Relaxed structures: Ia-3 Lu2O3(100) on I41/a CaMoO4(001)

1 cell of Lu2O3(100) on 4 of CaMoO4(001), with [010] along [100]; the film is strained by +1.8% and +1.8% in the plane and −1.8% along its normal. The learned potential PET-MAD placed the film on the substrate, for up to three pairs of terminations. DFT then relaxed up to 6 Å on each side of the interface, with the rest of the substrate held and the rest of the film rigid, and the same atoms of each slab alone.

The interface (28 Ca, 64 Lu, 28 Mo and 208 O atoms), relaxed in r2SCAN+rVV10:
328
Lattice="10.4184 0 0 0 10.4184 0 0 0 56" pbc="T T F"
O 4.327 1.164 7.094
O 9.536 1.164 7.094
O 0.876 4.057 7.092
O 6.085 4.057 7.092
O 4.327 6.373 7.094
O 9.536 6.373 7.094
O 0.876 9.266 7.092
O 6.085 9.266 7.092
Mo 5.205 0.004 8.067
Mo 10.415 0.004 8.067
Ca 2.602 2.605 8.12
Ca 7.811 2.605 8.12
Mo 5.205 5.213 8.067
Mo 10.415 5.213 8.067
Ca 2.602 7.814 8.12
Ca 7.811 7.814 8.12
O 1.283 0.893 8.971
O 6.492 0.893 8.971
O 3.923 4.317 8.97
O 9.132 4.317 8.97
O 1.283 6.103 8.971
O 6.492 6.103 8.971
O 3.923 9.527 8.97
O 9.132 9.527 8.97
O 3.955 1.758 9.906
O 9.164 1.758 9.906
O 1.255 3.451 9.909
O 6.464 3.451 9.909
O 3.955 6.967 9.906
O 9.164 6.967 9.906
O 1.255 8.66 9.909
O 6.464 8.66 9.909
Ca 2.603 0 10.844
Ca 7.812 0 10.844
Mo 0 2.604 10.848
Mo 5.209 2.604 10.848
Ca 2.603 5.21 10.844
Ca 7.812 5.21 10.844
Mo 0 7.814 10.848
Mo 5.209 7.814 10.848
O 0.802 1.357 11.82
O 6.011 1.357 11.82
O 4.406 3.852 11.82
O 9.616 3.852 11.82
O 0.802 6.566 11.82
O 6.011 6.566 11.82
O 4.406 9.061 11.82
O 9.616 9.061 11.82
O 3.404 1.343 12.729
O 8.613 1.343 12.729
O 1.805 3.866 12.729
O 7.015 3.866 12.729
O 3.404 6.552 12.729
O 8.613 6.552 12.729
O 1.805 9.076 12.729
O 7.015 9.076 12.729
Ca 0 0 13.697
Ca 5.209 0 13.697
Mo 2.605 2.605 13.697
Mo 7.814 2.605 13.697
Ca 0 5.209 13.697
Ca 5.209 5.209 13.697
Mo 2.605 7.814 13.697
Mo 7.814 7.814 13.697
O 1.343 1.805 14.665
O 6.552 1.805 14.665
O 3.866 3.404 14.665
O 9.076 3.404 14.665
O 1.343 7.015 14.665
O 6.552 7.015 14.665
O 3.866 8.613 14.665
O 9.076 8.613 14.665
O 3.866 0.799 15.556
O 9.076 0.799 15.556
O 1.343 4.41 15.556
O 6.552 4.41 15.556
O 3.866 6.008 15.556
O 9.076 6.008 15.556
O 1.343 9.619 15.556
O 6.552 9.619 15.556
Mo 2.605 0 16.523
Mo 7.814 0 16.523
Ca 0 2.605 16.523
Ca 5.209 2.605 16.523
Mo 2.605 5.209 16.523
Mo 7.814 5.209 16.523
Ca 0 7.814 16.523
Ca 5.209 7.814 16.523
O 1.805 1.262 17.491
O 7.015 1.262 17.491
O 3.404 3.947 17.491
O 8.613 3.947 17.491
O 1.805 6.471 17.491
O 7.015 6.471 17.491
O 3.404 9.156 17.491
O 8.613 9.156 17.491
O 4.41 1.262 18.382
O 9.619 1.262 18.382
O 0.799 3.947 18.382
O 6.008 3.947 18.382
O 4.41 6.471 18.382
O 9.619 6.471 18.382
O 0.799 9.156 18.382
O 6.008 9.156 18.382
Mo 0 0 19.35
Mo 5.209 0 19.35
Ca 2.605 2.605 19.35
Ca 7.814 2.605 19.35
Mo 0 5.209 19.35
Mo 5.209 5.209 19.35
Ca 2.605 7.814 19.35
Ca 7.814 7.814 19.35
O 1.262 0.799 20.318
O 6.471 0.799 20.318
O 3.947 4.41 20.318
O 9.156 4.41 20.318
O 1.262 6.008 20.318
O 6.471 6.008 20.318
O 3.947 9.619 20.318
O 9.156 9.619 20.318
O 3.906 1.813 21.248
O 9.199 1.811 21.18
O 1.258 3.388 21.198
O 3.952 7.029 21.198
O 1.304 8.604 21.248
O 6.429 8.607 21.18
O 6.465 3.409 21.255
O 9.163 7.008 21.254
Ca 2.605 5.209 22.139
Ca 2.606 -0.001 22.22
Ca 7.815 -0.001 22.153
Mo 0.009 2.603 22.186
Mo 5.205 2.581 22.187
Mo 0.006 7.834 22.187
Mo 5.203 7.813 22.187
Ca 7.815 5.208 22.256
O 5.992 1.281 23.068
O 0.881 1.363 23.142
O 9.664 3.939 23.079
O 5.967 6.478 23.079
O 4.331 9.053 23.143
O 9.638 9.135 23.068
O 4.413 3.798 23.239
O 0.798 6.617 23.238
O 8.683 1.461 23.855
O 6.947 8.955 23.855
O 1.738 3.946 23.967
O 3.474 6.469 23.967
O 7.188 3.84 24.245
O 8.445 6.577 24.243
O 3.504 1.435 24.284
O 1.708 8.979 24.287
Ca 10.309 0.011 24.905
Ca 5.4 5.139 24.913
Ca 10.231 5.276 24.914
Ca 5.323 10.404 24.906
Mo 2.63 2.816 25
Mo 2.583 7.599 25.002
Mo 8.009 2.493 25.175
Mo 7.623 7.923 25.174
O 6.566 1.818 25.891
O 9.066 8.598 25.891
O 1.376 2.049 25.962
O 3.838 8.363 25.963
O 9.135 3.627 26.144
O 3.561 3.911 26.08
O 1.653 6.501 26.081
O 6.499 6.787 26.142
O 9.062 1.071 26.398
O 6.57 9.342 26.398
Lu 10.349 2.27 27.659
Lu 5.287 8.139 27.659
Lu 7.82 10.412 27.832
Lu 2.61 5.204 27.949
O 0.888 3.962 28.526
O 4.332 6.446 28.526
O 1.34 1.146 28.733
O 3.879 9.262 28.735
O 6.36 1.324 28.761
O 9.279 9.082 28.76
O 9.077 1.427 29.16
O 3.645 3.929 29.247
O 1.575 6.478 29.248
O 6.562 8.978 29.159
Lu 5.151 0.035 29.96
Lu 2.26 2.535 30.023
Lu 2.961 7.871 30.024
Lu 0.07 10.37 29.959
Lu 0.196 5.191 30.147
Lu 5.026 5.215 30.145
Lu 7.487 2.348 30.169
Lu 8.152 8.057 30.168
O 3.841 1.464 31.03
O 9.079 3.771 30.991
O 6.561 6.634 30.99
O 1.38 8.942 31.031
O 6.258 3.81 31.334
O 9.381 6.597 31.334
O 1.473 4.159 31.402
O 3.749 6.247 31.402
O 6.646 0.949 31.46
O 1.045 1.346 31.526
O 4.177 9.06 31.526
O 8.993 9.456 31.459
Lu 7.82 5.203 32.164
Lu 2.611 10.412 32.232
Lu 5.184 2.229 32.567
Lu 0.002 2.923 32.573
Lu 5.221 7.482 32.573
Lu 0.038 8.177 32.568
Lu 2.611 5.203 32.946
Lu 7.82 10.412 32.978
O 6.253 9.051 33.649
O 9.387 1.354 33.651
O 4.185 3.84 33.652
O 1.034 6.564 33.653
O 3.745 0.999 33.785
O 8.948 4.174 33.79
O 6.694 6.234 33.79
O 1.478 9.405 33.786
O 6.556 1.464 34.135
O 1.363 3.738 34.136
O 3.861 6.665 34.137
O 9.085 8.945 34.135
Lu 2.949 2.588 35.092
Lu 8.156 2.589 35.093
Lu 0.007 5.202 35.093
Lu 5.217 5.201 35.091
Lu 2.276 7.817 35.092
Lu 7.486 7.817 35.092
Lu 0.007 10.413 35.093
Lu 5.217 10.412 35.093
O 1.348 1.465 36.049
O 6.575 3.74 36.05
O 9.069 6.668 36.051
O 3.877 8.941 36.05
O 8.953 1.002 36.4
O 3.742 4.172 36.395
O 1.484 6.231 36.394
O 6.687 9.403 36.4
O 4.178 1.354 36.534
O 9.395 3.84 36.532
O 6.243 6.562 36.532
O 1.045 9.051 36.535
Lu 7.822 5.201 37.259
Lu 2.611 10.413 37.269
Lu 0.003 2.255 37.608
Lu 5.22 2.942 37.602
Lu 0.003 7.464 37.603
Lu 5.22 8.15 37.608
Lu 2.612 5.203 37.942
Lu 7.821 10.412 37.952
O 6.243 1.355 38.679
O 1.044 3.841 38.675
O 4.178 6.563 38.676
O 9.395 9.05 38.678
O 1.485 1.025 38.816
O 6.687 4.195 38.812
O 8.954 6.208 38.811
O 3.738 9.383 38.816
O 9.07 1.456 39.162
O 3.876 3.736 39.161
O 1.347 6.673 39.161
O 6.573 8.948 39.162
Lu 2.276 2.608 40.118
Lu 7.485 2.607 40.117
Lu 0.007 5.203 40.119
Lu 5.216 5.204 40.119
Lu 2.947 7.798 40.119
Lu 8.158 7.797 40.117
Lu 0.008 10.411 40.117
Lu 5.216 10.411 40.118
O 3.859 1.458 41.077
O 9.086 3.732 41.076
O 6.557 6.674 41.075
O 1.366 8.949 41.076
O 6.693 1.022 41.419
O 1.478 4.194 41.426
O 3.744 6.211 41.425
O 8.951 9.381 41.421
O 1.034 1.353 41.558
O 6.254 3.841 41.56
O 9.388 6.563 41.56
O 4.186 9.049 41.558
Lu 7.819 5.202 42.27
Lu 2.61 10.411 42.308
Lu 5.223 2.283 42.666
Lu 0.021 2.944 42.661
Lu 5.199 7.458 42.661
Lu 0 8.12 42.665
Lu 2.612 5.201 42.976
Lu 7.822 10.409 43.053
O 4.169 3.865 43.709
O 1.053 6.535 43.708
O 8.994 4.234 43.792
O 6.644 6.167 43.792
O 3.765 1.033 43.878
O 9.39 1.375 43.918
O 6.255 9.025 43.92
O 1.456 9.37 43.878
O 6.575 1.413 44.235
O 1.386 3.688 44.191
O 3.84 6.711 44.193
O 9.07 8.989 44.235
Lu 5.094 0.027 45.136
Lu 8.123 2.848 45.111
Lu 7.516 7.549 45.111
Lu 0.127 10.372 45.139
Lu 2.966 2.707 45.222
Lu 2.255 7.692 45.221
Lu 0.072 5.074 45.328
Lu 5.147 5.325 45.331
O 1.558 1.284 46.017
O 6.44 3.725 45.955
O 9.204 6.677 45.956
O 3.667 9.112 46.01
O 3.777 4.148 46.547
O 1.451 6.247 46.541
O 9.249 3.833 46.558
O 6.394 6.564 46.56
O 4.374 1.233 46.844
O 0.853 9.16 46.844
Lu 2.613 10.406 47.18
Lu 5.264 3.099 47.563
Lu 10.382 7.292 47.564
Lu 7.819 5.197 47.695
O 6.544 3.992 48.793
O 9.092 6.407 48.792

The strained slab of Ia-3 Lu2O3(100) alone (64 Lu and 96 O atoms), relaxed in r2SCAN+rVV10:
160
Lattice="10.4184 0 0 0 10.4184 0 0 0 35.84" pbc="T T F"
O 9.088 1.177 6.827
O 6.559 9.223 6.828
Lu 7.824 10.409 7.931
Lu 10.378 2.09 8.017
Lu 5.27 8.307 8.017
Lu 2.615 5.199 8.398
O 0.865 3.956 8.768
O 4.365 6.441 8.768
O 6.399 1.336 9.045
O 9.249 9.062 9.045
O 1.42 1.063 9.057
O 3.81 9.334 9.057
O 9.196 1.471 9.614
O 3.63 3.935 9.592
O 1.599 6.462 9.592
O 6.451 8.925 9.615
Lu 5.165 0.089 10.262
Lu 0.065 10.308 10.262
Lu 2.252 2.486 10.368
Lu 2.978 7.91 10.367
Lu 7.517 2.327 10.466
Lu 0.157 5.157 10.453
Lu 5.073 5.241 10.453
Lu 8.132 8.071 10.466
O 9.08 3.788 11.32
O 6.568 6.609 11.319
O 3.843 1.482 11.362
O 1.387 8.915 11.362
O 6.263 3.807 11.633
O 9.386 6.59 11.633
O 1.463 4.153 11.7
O 3.767 6.244 11.7
O 6.645 0.953 11.772
O 9.003 9.444 11.772
O 1.06 1.335 11.852
O 4.17 9.062 11.852
Lu 7.825 5.199 12.481
Lu 2.615 10.407 12.563
Lu 5.198 2.235 12.883
Lu 0 2.913 12.887
Lu 5.23 7.484 12.887
Lu 0.033 8.162 12.884
Lu 2.615 5.199 13.251
Lu 7.825 10.408 13.284
O 9.391 1.35 13.966
O 4.19 3.836 13.968
O 1.038 6.56 13.969
O 6.258 9.046 13.965
O 3.749 0.995 14.101
O 8.952 4.17 14.106
O 6.698 6.23 14.106
O 1.482 9.4 14.102
O 6.561 1.459 14.451
O 1.368 3.734 14.452
O 3.865 6.661 14.452
O 9.09 8.941 14.451
Lu 2.953 2.584 15.407
Lu 8.161 2.585 15.409
Lu 0.011 5.197 15.408
Lu 5.222 5.197 15.406
Lu 2.28 7.812 15.408
Lu 7.49 7.813 15.408
Lu 0.012 10.408 15.409
Lu 5.221 10.408 15.409
O 1.352 1.46 16.365
O 6.58 3.736 16.366
O 9.073 6.663 16.367
O 3.881 8.937 16.366
O 8.958 0.998 16.715
O 3.747 4.168 16.711
O 1.488 6.227 16.709
O 6.692 9.399 16.716
O 4.183 1.35 16.85
O 9.4 3.836 16.848
O 6.248 6.558 16.848
O 1.049 9.046 16.85
Lu 7.826 5.197 17.575
Lu 2.615 10.409 17.585
Lu 0.007 2.251 17.924
Lu 5.225 2.938 17.918
Lu 0.007 7.459 17.918
Lu 5.224 8.145 17.924
Lu 2.616 5.199 18.257
Lu 7.826 10.408 18.267
O 6.248 1.35 18.994
O 1.049 3.837 18.991
O 4.182 6.559 18.992
O 9.399 9.045 18.994
O 1.489 1.021 19.131
O 6.691 4.191 19.128
O 8.958 6.204 19.127
O 3.743 9.379 19.131
O 9.075 1.452 19.478
O 3.881 3.732 19.477
O 1.351 6.669 19.476
O 6.577 8.943 19.478
Lu 2.281 2.604 20.434
Lu 7.489 2.603 20.433
Lu 0.012 5.198 20.435
Lu 5.221 5.199 20.435
Lu 2.951 7.794 20.435
Lu 8.163 7.793 20.433
Lu 0.012 10.406 20.432
Lu 5.22 10.406 20.434
O 3.864 1.454 21.393
O 9.091 3.728 21.392
O 6.561 6.67 21.391
O 1.371 8.945 21.391
O 6.697 1.018 21.735
O 1.483 4.19 21.742
O 3.748 6.207 21.741
O 8.956 9.377 21.737
O 1.038 1.349 21.873
O 6.258 3.837 21.876
O 9.392 6.559 21.876
O 4.191 9.045 21.873
Lu 7.823 5.198 22.586
Lu 2.615 10.406 22.623
Lu 5.228 2.279 22.982
Lu 0.026 2.94 22.977
Lu 5.203 7.453 22.977
Lu 0.004 8.115 22.98
Lu 2.616 5.197 23.292
Lu 7.826 10.404 23.369
O 4.174 3.861 24.025
O 1.057 6.531 24.024
O 8.998 4.229 24.108
O 6.649 6.163 24.108
O 3.77 1.029 24.194
O 9.395 1.371 24.234
O 6.26 9.021 24.235
O 1.46 9.365 24.194
O 1.39 3.684 24.506
O 3.844 6.707 24.509
O 6.58 1.408 24.551
O 9.074 8.985 24.55
Lu 8.128 2.844 25.426
Lu 7.521 7.545 25.426
Lu 5.098 0.023 25.452
Lu 2.971 2.703 25.538
Lu 2.259 7.687 25.537
Lu 0.131 10.368 25.455
Lu 0.076 5.069 25.644
Lu 5.151 5.32 25.647
O 1.563 1.28 26.333
O 6.444 3.721 26.271
O 9.209 6.673 26.272
O 3.672 9.108 26.326
O 9.254 3.829 26.874
O 3.781 4.144 26.863
O 1.455 6.243 26.857
O 6.399 6.56 26.876
O 4.379 1.229 27.159
O 0.857 9.156 27.159
Lu 2.617 10.402 27.496
Lu 5.268 3.095 27.878
Lu 10.386 7.288 27.879
Lu 7.823 5.193 28.011
O 6.548 3.987 29.109
O 9.097 6.403 29.108

The interface (28 Ca, 64 Lu, 28 Mo and 208 O atoms), relaxed in r2SCAN+rVV10:
328
Lattice="10.4184 0 0 0 10.4184 0 0 0 56" pbc="T T F"
O 4.327 1.164 7.112
O 9.536 1.164 7.112
O 0.876 4.057 7.11
O 6.085 4.057 7.11
O 4.327 6.373 7.112
O 9.536 6.373 7.112
O 0.876 9.266 7.11
O 6.085 9.266 7.11
Mo 5.205 0.004 8.085
Mo 10.415 0.004 8.085
Ca 2.602 2.605 8.139
Ca 7.811 2.605 8.139
Mo 5.205 5.213 8.085
Mo 10.415 5.213 8.085
Ca 2.602 7.814 8.139
Ca 7.811 7.814 8.139
O 1.283 0.893 8.989
O 6.492 0.893 8.989
O 3.923 4.317 8.988
O 9.132 4.317 8.988
O 1.283 6.103 8.989
O 6.492 6.103 8.989
O 3.923 9.527 8.988
O 9.132 9.527 8.988
O 3.955 1.758 9.924
O 9.164 1.758 9.924
O 1.255 3.451 9.927
O 6.464 3.451 9.927
O 3.955 6.967 9.924
O 9.164 6.967 9.924
O 1.255 8.66 9.927
O 6.464 8.66 9.927
Ca 2.603 0 10.862
Ca 7.812 0 10.862
Mo 0 2.604 10.867
Mo 5.209 2.604 10.867
Ca 2.603 5.21 10.862
Ca 7.812 5.21 10.862
Mo 0 7.814 10.867
Mo 5.209 7.814 10.867
O 0.802 1.357 11.838
O 6.011 1.357 11.838
O 4.406 3.852 11.838
O 9.616 3.852 11.838
O 0.802 6.566 11.838
O 6.011 6.566 11.838
O 4.406 9.061 11.838
O 9.616 9.061 11.838
O 3.404 1.343 12.748
O 8.613 1.343 12.748
O 1.805 3.866 12.748
O 7.015 3.866 12.748
O 3.404 6.552 12.748
O 8.613 6.552 12.748
O 1.805 9.076 12.748
O 7.015 9.076 12.748
Ca 0 0 13.716
Ca 5.209 0 13.716
Mo 2.605 2.605 13.716
Mo 7.814 2.605 13.716
Ca 0 5.209 13.716
Ca 5.209 5.209 13.716
Mo 2.605 7.814 13.716
Mo 7.814 7.814 13.716
O 1.343 1.805 14.684
O 6.552 1.805 14.684
O 3.866 3.404 14.684
O 9.076 3.404 14.684
O 1.343 7.015 14.684
O 6.552 7.015 14.684
O 3.866 8.613 14.684
O 9.076 8.613 14.684
O 3.866 0.799 15.574
O 9.076 0.799 15.574
O 1.343 4.41 15.574
O 6.552 4.41 15.574
O 3.866 6.008 15.574
O 9.076 6.008 15.574
O 1.343 9.619 15.574
O 6.552 9.619 15.574
Mo 2.605 0 16.542
Mo 7.814 0 16.542
Ca 0 2.605 16.542
Ca 5.209 2.605 16.542
Mo 2.605 5.209 16.542
Mo 7.814 5.209 16.542
Ca 0 7.814 16.542
Ca 5.209 7.814 16.542
O 1.805 1.262 17.51
O 7.015 1.262 17.51
O 3.404 3.947 17.51
O 8.613 3.947 17.51
O 1.805 6.471 17.51
O 7.015 6.471 17.51
O 3.404 9.156 17.51
O 8.613 9.156 17.51
O 4.41 1.262 18.4
O 9.619 1.262 18.4
O 0.799 3.947 18.4
O 6.008 3.947 18.4
O 4.41 6.471 18.4
O 9.619 6.471 18.4
O 0.799 9.156 18.4
O 6.008 9.156 18.4
Mo 0 0 19.368
Mo 5.209 0 19.368
Ca 2.605 2.605 19.368
Ca 7.814 2.605 19.368
Mo 0 5.209 19.368
Mo 5.209 5.209 19.368
Ca 2.605 7.814 19.368
Ca 7.814 7.814 19.368
O 1.262 0.799 20.336
O 6.471 0.799 20.336
O 3.947 4.41 20.336
O 9.156 4.41 20.336
O 1.262 6.008 20.336
O 6.471 6.008 20.336
O 3.947 9.619 20.336
O 9.156 9.619 20.336
O 9.169 1.808 21.185
O 1.219 3.414 21.159
O 1.224 8.637 21.209
O 6.448 8.615 21.239
O 3.959 1.851 21.346
O 6.506 3.372 21.327
O 3.958 7.016 21.277
O 9.161 6.999 21.253
Ca 7.798 0 22.17
Ca 2.611 0.068 22.205
Mo 10.414 2.611 22.165
Ca 2.624 5.189 22.201
Ca 7.81 5.199 22.232
Mo 0.006 7.814 22.197
Mo 5.212 7.822 22.233
Mo 5.218 2.649 22.316
O 0.784 1.292 23.059
O 9.52 3.834 23.121
O 0.864 6.566 23.135
O 4.481 4.006 23.158
O 6.044 6.572 23.189
O 9.546 9.007 23.196
O 4.351 9.061 23.191
O 6.024 1.382 23.311
O 1.694 3.741 23.805
O 8.672 1.243 23.942
O 1.741 9.142 23.931
O 6.928 9.142 24.044
O 8.677 6.528 24.15
O 3.431 6.507 24.21
O 3.42 1.545 24.356
O 6.887 3.742 24.367
Ca 0.06 0.041 24.879
Ca 0.048 5.108 24.872
Mo 2.543 7.885 24.936
Ca 5.051 0.01 25.02
Mo 7.746 2.312 25.03
Mo 7.826 7.89 24.957
Ca 5.293 5.272 25.14
Mo 2.406 2.835 25.192
O 6.63 7.124 25.917
O 1.195 7.212 25.893
O 1.35 1.556 26.01
O 9.021 3.036 25.969
O 3.706 3.821 25.952
O 3.636 8.747 25.96
O 6.863 1.161 26.085
O 8.96 8.796 26.076
O 1.221 4.033 26.364
Lu 0.036 2.658 27.7
Lu 0.035 7.818 27.761
Lu 2.616 4.736 27.969
Lu 7.75 10.148 27.96
O 9.583 0.872 28.36
O 6.242 8.858 28.526
O 0.862 6.165 28.587
O 4.072 3.401 28.685
O 6.772 5.757 28.712
O 1.379 8.949 28.694
O 9.094 3.685 28.784
O 8.985 8.667 28.999
O 1.375 3.463 29.144
O 3.664 6.141 29.067
O 6.742 0.987 29.219
Lu 5.28 4.876 29.812
Lu 7.338 7.369 29.819
Lu 2.311 7.439 30.013
Lu 0.024 10.089 30.035
Lu 8.107 2.34 30.075
Lu 10.314 4.894 30.08
Lu 5.365 10.008 30.059
Lu 2.97 2.444 30.174
O 1.35 1.135 30.953
O 6.549 3.43 31.006
O 9.021 6.391 30.963
O 3.855 8.635 30.964
O 8.98 0.702 31.304
O 4.177 1.035 31.307
O 1.428 5.912 31.335
O 6.66 9.057 31.34
O 3.74 3.89 31.404
O 6.178 6.258 31.406
O 9.333 3.551 31.544
O 1.043 8.746 31.463
Lu 7.75 4.944 32.178
Lu 2.608 10.093 32.172
Lu 10.403 1.942 32.541
Lu 5.222 2.66 32.528
Lu 10.387 7.155 32.517
Lu 5.201 7.822 32.523
Lu 2.587 4.918 32.885
Lu 7.809 10.096 32.863
O 6.222 1.052 33.602
O 1.023 3.539 33.598
O 4.156 6.261 33.599
O 9.373 8.747 33.601
O 1.463 0.723 33.739
O 6.666 3.893 33.735
O 8.932 5.906 33.734
O 3.717 9.081 33.739
O 9.049 1.154 34.085
O 3.855 3.434 34.084
O 1.326 6.37 34.084
O 6.551 8.645 34.085
Lu 2.255 2.306 35.041
Lu 7.464 2.305 35.041
Lu 5.195 4.901 35.042
Lu 10.404 4.9 35.042
Lu 2.926 7.496 35.042
Lu 8.137 7.495 35.04
Lu 5.195 10.108 35.041
Lu 10.405 10.108 35.039
O 3.838 1.156 36
O 9.065 3.43 35.999
O 6.535 6.371 35.998
O 1.345 8.647 35.999
O 6.671 0.72 36.342
O 1.457 3.892 36.349
O 3.723 5.909 36.348
O 8.93 9.079 36.344
O 1.013 1.051 36.481
O 6.233 3.539 36.483
O 9.366 6.261 36.483
O 4.165 8.747 36.481
Lu 7.798 4.901 37.218
Lu 2.591 10.108 37.208
Lu 5.19 1.952 37.551
Lu 10.408 2.638 37.557
Lu 5.19 7.162 37.557
Lu 10.408 7.849 37.551
Lu 2.591 4.9 37.9
Lu 7.8 10.11 37.89
O 9.365 1.052 38.625
O 4.164 3.538 38.627
O 1.013 6.261 38.627
O 6.232 8.748 38.624
O 3.723 0.697 38.76
O 8.926 3.871 38.764
O 6.673 5.932 38.764
O 1.456 9.102 38.761
O 6.535 1.161 39.109
O 1.342 3.436 39.111
O 3.84 6.363 39.111
O 9.064 8.643 39.11
Lu 2.928 2.286 40.066
Lu 8.135 2.287 40.068
Lu 5.196 4.899 40.065
Lu 10.404 4.899 40.067
Lu 2.254 7.514 40.066
Lu 7.464 7.515 40.067
Lu 5.195 10.11 40.068
Lu 10.404 10.11 40.068
O 1.326 1.162 41.024
O 6.554 3.438 41.024
O 9.047 6.365 41.026
O 3.856 8.639 41.025
O 8.932 0.7 41.374
O 3.721 3.869 41.37
O 1.462 5.929 41.368
O 6.666 9.101 41.375
O 4.157 1.052 41.509
O 9.374 3.538 41.506
O 6.222 6.26 41.507
O 1.024 8.748 41.509
Lu 7.782 4.907 42.275
Lu 2.591 10.096 42.258
Lu 10.381 1.944 42.603
Lu 5.199 2.638 42.606
Lu 10.382 7.197 42.602
Lu 5.199 7.836 42.614
Lu 2.572 4.921 42.947
Lu 7.859 10.066 42.958
O 6.254 1.028 43.634
O 1.444 0.715 43.749
O 4.149 6.245 43.687
O 9.433 8.762 43.709
O 0.999 3.566 43.824
O 8.926 5.937 43.792
O 3.747 9.093 43.81
O 6.619 3.894 43.876
O 9.046 1.208 44.126
O 3.818 3.462 44.202
O 1.316 6.383 44.158
O 6.572 8.566 44.154
Lu 2.192 2.163 45.011
Lu 7.49 2.23 45.144
Lu 10.25 5.015 45.083
Lu 2.812 7.602 45.148
Lu 5.316 10.078 45.109
Lu 5.103 4.89 45.165
Lu 8.247 7.687 45.344
Lu 10.326 10.167 45.394
O 3.837 1.126 45.934
O 8.901 3.589 45.991
O 1.479 8.873 46.102
O 6.533 0.85 46.45
O 6.563 6.443 46.41
O 8.716 9.35 46.351
O 1.112 1.234 46.538
O 3.714 6.042 46.497
O 9.36 6.204 46.587
O 4.271 8.796 46.596
O 6.038 3.705 46.838
Lu 7.87 4.895 47.161
Lu 2.615 10.342 47.267
Lu 5.103 1.836 47.492
Lu 4.989 7.185 47.506
O 3.887 0.733 48.703

The strained slab of Ia-3 Lu2O3(100) alone (64 Lu and 96 O atoms), relaxed in r2SCAN+rVV10:
160
Lattice="10.4184 0 0 0 10.4184 0 0 0 35.84" pbc="T T F"
O 1.276 3.877 6.863
Lu 0.068 2.766 8.061
Lu 0.134 7.834 8.083
Lu 2.542 4.703 8.285
Lu 7.734 10.152 8.393
O 9.586 0.873 8.672
O 0.871 6.229 8.948
O 4.043 3.4 8.993
O 6.271 8.852 8.952
O 1.423 8.959 9.04
O 9.078 3.734 9.115
O 6.828 5.744 9.179
O 9.031 8.619 9.197
O 3.647 6.148 9.448
O 6.74 1.005 9.572
O 1.335 3.497 9.595
Lu 5.253 4.894 10.14
Lu 7.352 7.36 10.21
Lu 8.105 2.394 10.423
Lu 10.289 4.935 10.442
Lu 2.333 7.431 10.39
Lu 5.348 10.017 10.446
Lu 0.056 10.132 10.375
Lu 2.974 2.471 10.517
O 1.352 1.143 11.302
O 3.854 8.659 11.338
O 6.541 3.437 11.371
O 9.026 6.439 11.35
O 8.984 0.714 11.634
O 4.171 1.054 11.672
O 1.414 5.936 11.703
O 6.658 9.093 11.72
O 3.737 3.906 11.761
O 6.17 6.283 11.797
O 1.03 8.779 11.812
O 9.323 3.575 11.89
Lu 7.731 4.969 12.542
Lu 2.602 10.114 12.537
Lu 10.401 1.967 12.895
Lu 5.213 2.682 12.889
Lu 10.387 7.187 12.887
Lu 5.201 7.842 12.896
Lu 2.583 4.939 13.242
Lu 7.806 10.123 13.228
O 6.215 1.077 13.966
O 1.016 3.564 13.962
O 4.149 6.286 13.963
O 9.366 8.772 13.965
O 1.456 0.748 14.103
O 6.658 3.918 14.099
O 8.925 5.931 14.098
O 3.71 9.106 14.103
O 9.042 1.179 14.449
O 3.847 3.459 14.448
O 1.318 6.395 14.448
O 6.544 8.67 14.449
Lu 2.248 2.331 15.405
Lu 7.456 2.33 15.405
Lu 5.188 4.926 15.406
Lu 10.397 4.925 15.406
Lu 2.918 7.521 15.406
Lu 8.13 7.52 15.404
Lu 5.187 10.133 15.405
Lu 10.398 10.133 15.403
O 3.831 1.181 16.364
O 9.057 3.455 16.363
O 6.528 6.396 16.362
O 1.337 8.672 16.363
O 6.664 0.745 16.706
O 1.45 3.917 16.713
O 3.715 5.934 16.712
O 8.923 9.104 16.708
O 1.005 1.076 16.845
O 6.225 3.564 16.847
O 9.359 6.286 16.847
O 4.157 8.772 16.845
Lu 7.791 4.926 17.582
Lu 2.584 10.133 17.572
Lu 5.183 1.977 17.915
Lu 10.4 2.663 17.921
Lu 5.183 7.187 17.921
Lu 10.401 7.874 17.915
Lu 2.583 4.925 18.264
Lu 7.792 10.135 18.254
O 9.358 1.077 18.989
O 4.157 3.563 18.991
O 1.005 6.287 18.991
O 6.225 8.773 18.988
O 3.716 0.722 19.124
O 8.919 3.896 19.128
O 6.665 5.957 19.128
O 1.449 9.127 19.125
O 6.527 1.186 19.473
O 1.335 3.461 19.475
O 3.832 6.388 19.475
O 9.057 8.668 19.474
Lu 2.92 2.311 20.43
Lu 8.128 2.312 20.432
Lu 5.189 4.924 20.429
Lu 10.397 4.924 20.431
Lu 2.247 7.539 20.43
Lu 7.457 7.54 20.431
Lu 5.188 10.134 20.432
Lu 10.397 10.135 20.432
O 1.319 1.187 21.388
O 6.547 3.463 21.388
O 9.04 6.39 21.39
O 3.848 8.664 21.389
O 8.925 0.725 21.738
O 3.713 3.894 21.734
O 1.455 5.954 21.732
O 6.659 9.126 21.739
O 4.15 1.077 21.873
O 9.367 3.563 21.87
O 6.215 6.285 21.87
O 1.016 8.773 21.873
Lu 7.775 4.932 22.639
Lu 2.584 10.121 22.622
Lu 10.374 1.969 22.967
Lu 5.192 2.663 22.971
Lu 10.375 7.222 22.966
Lu 5.191 7.861 22.978
Lu 2.565 4.946 23.311
Lu 7.851 10.091 23.322
O 6.247 1.052 23.998
O 1.436 0.74 24.113
O 4.142 6.27 24.052
O 9.425 8.787 24.073
O 0.992 3.591 24.188
O 6.611 3.919 24.24
O 8.919 5.962 24.156
O 3.739 9.118 24.174
O 9.039 1.233 24.49
O 1.308 6.408 24.522
O 6.564 8.591 24.518
O 3.811 3.487 24.566
Lu 2.185 2.188 25.375
Lu 10.243 5.04 25.447
Lu 7.483 2.255 25.508
Lu 5.096 4.915 25.529
Lu 2.805 7.627 25.512
Lu 5.309 10.103 25.473
Lu 8.24 7.712 25.708
Lu 10.319 10.192 25.758
O 3.83 1.151 26.298
O 8.894 3.614 26.355
O 1.472 8.898 26.466
O 8.708 9.375 26.715
O 6.526 0.875 26.814
O 6.556 6.468 26.774
O 1.105 1.259 26.902
O 3.707 6.067 26.861
O 9.353 6.229 26.951
O 4.264 8.821 26.96
O 6.03 3.73 27.202
Lu 7.862 4.92 27.524
Lu 2.607 10.367 27.631
Lu 5.095 1.861 27.856
Lu 4.981 7.21 27.87
O 3.88 0.758 29.067
